Relaxed surfaces of ScTe (P63/mmc)

Miller indices refer to the conventional cell with roughly a = 4.1 Å, c = 6.8 Å. A slab's termination, or an adsorbate's site, needn't be the most stable one. Unless it was free, the lattice is the bulk crystal's, which may come from another functional.

A (20-21) slab (28 Sc and 28 Te atoms), relaxed in PBEsol:
56
Lattice="8.078 0 0 2.0195 14.3292 0 0 0 26.7722" pbc="T T F"
Te 2.001 5.371 7.535
Te 6.075 5.381 7.555
Sc 0.007 0.014 8.099
Sc 8.073 3.45 8.497
Sc 4.041 3.559 8.486
Te 5.943 1.474 8.941
Te 2.127 1.491 8.974
Te 2.021 11.794 9.09
Sc 4.024 6.582 9.24
Te 6.054 12.04 9.155
Sc 8.092 6.545 9.274
Sc 7.968 10.141 10.148
Sc 4.146 10.134 10.162
Te 2.013 8.169 10.638
Te 6.062 8.081 10.671
Sc 3.956 13.428 10.695
Sc 8.159 13.43 10.696
Te 8.078 4.412 11.126
Te 4.038 4.47 11.119
Sc 6.024 2.464 11.724
Sc 2.051 2.476 11.767
Te 4.037 0.428 12.333
Te 8.079 0.519 12.354
Sc 2.004 5.937 12.503
Sc 6.072 5.891 12.554
Te 4.039 11.248 12.709
Te 8.078 11.239 12.701
Sc 2.025 9.245 13.392
Sc 6.053 9.26 13.38
Te 4.039 7.257 14.063
Te 8.078 7.266 14.071
Sc 2.006 12.614 14.218
Sc 6.074 12.568 14.27
Te 2.022 3.748 14.44
Te 6.058 3.657 14.418
Sc 4.007 1.701 15.005
Sc 8.112 1.712 15.049
Te 8.078 14.093 15.646
Te 4.04 14.035 15.653
Sc 4.122 5.077 16.078
Sc 7.997 5.075 16.076
Te 6.065 10.336 16.134
Te 2.016 10.424 16.101
Sc 3.932 8.371 16.61
Sc 8.188 8.364 16.624
Sc 4.054 11.924 17.532
Sc 8.064 11.96 17.498
Te 2.024 6.465 17.617
Te 6.057 6.711 17.683
Te 3.932 2.685 17.798
Te 8.193 2.702 17.832
Sc 2.018 0.617 18.286
Sc 6.063 0.726 18.275
Sc 6.051 4.162 18.673
Te 2.003 13.124 19.218
Te 6.077 13.134 19.238

A (10-11) slab (20 Sc and 20 Te atoms), relaxed in PBEsol:
40
Lattice="8.0366 0 0 -2.0299 7.8188 0 0 0 30.5214" pbc="T T F"
Sc 5.85 7.747 8.042
Te 3.246 7.119 8.552
Te 4.509 3.242 8.656
Te 0.406 2.334 9.155
Te -0.419 6.028 9.171
Sc 2.922 0.891 9.256
Sc 2.077 4.583 9.284
Sc 5.989 1.471 10.48
Sc 4.988 5.55 10.461
Te 3.505 0.913 11.976
Sc 0.98 2.384 12.015
Te 2.56 4.835 11.996
Sc -0.023 6.214 12.046
Te 6.437 3.755 12.331
Te 5.498 7.691 12.387
Sc 4.003 3.102 13.806
Sc 3.002 7.06 13.771
Te 1.41 2.452 14.923
Te 0.428 6.372 14.939
Sc 6.976 3.918 15.225
Sc 5.969 7.788 15.297
Te 5.528 1.436 15.598
Te 4.481 5.334 15.582
Sc 2.936 0.786 16.715
Sc 1.906 4.646 16.751
Te -0.589 4.015 18.134
Te 0.502 0.133 18.19
Sc 5.959 1.504 18.506
Te 3.434 2.975 18.546
Sc 4.931 5.493 18.476
Te 2.349 6.871 18.525
Sc 0.949 2.417 20.042
Sc -0.079 6.157 20.061
Sc 2.832 7.124 21.237
Sc 4.016 2.997 21.265
Te 6.533 1.554 21.367
Te 5.327 5.679 21.351
Te 2.429 0.646 21.865
Te 1.662 4.588 21.969
Sc -0.942 3.96 22.479

A (10-12) slab (14 Sc and 14 Te atoms), relaxed in PBEsol:
28
Lattice="4.039 0 0 0 9.8597 0 0 0 30.5108" pbc="T T F"
Te 2.02 0.326 7.361
Sc 0 2.3 8.003
Te 2.02 4.494 7.993
Sc 2.02 7.375 8.131
Te 0 7.875 10.014
Sc 0 4.994 10.123
Sc 2.02 0.096 10.274
Te 0 2.119 10.785
Te 2.02 5.243 12.307
Sc 2.02 2.365 12.838
Sc 0 7.277 12.842
Te 2.02 9.357 13.184
Te 0 2.819 14.838
Sc 2.02 4.862 15.255
Sc 0 9.792 15.255
Te 0 6.905 15.672
Te 2.02 0.367 17.327
Sc 0 2.447 17.669
Sc 2.02 7.36 17.673
Te 2.02 4.481 18.204
Te 0 7.605 19.726
Sc 2.02 9.628 20.237
Sc 0 4.73 20.388
Te 0 1.849 20.497
Sc 2.02 2.35 22.38
Te 2.02 5.23 22.518
Sc 0 7.424 22.508
Te 2.02 9.398 23.15
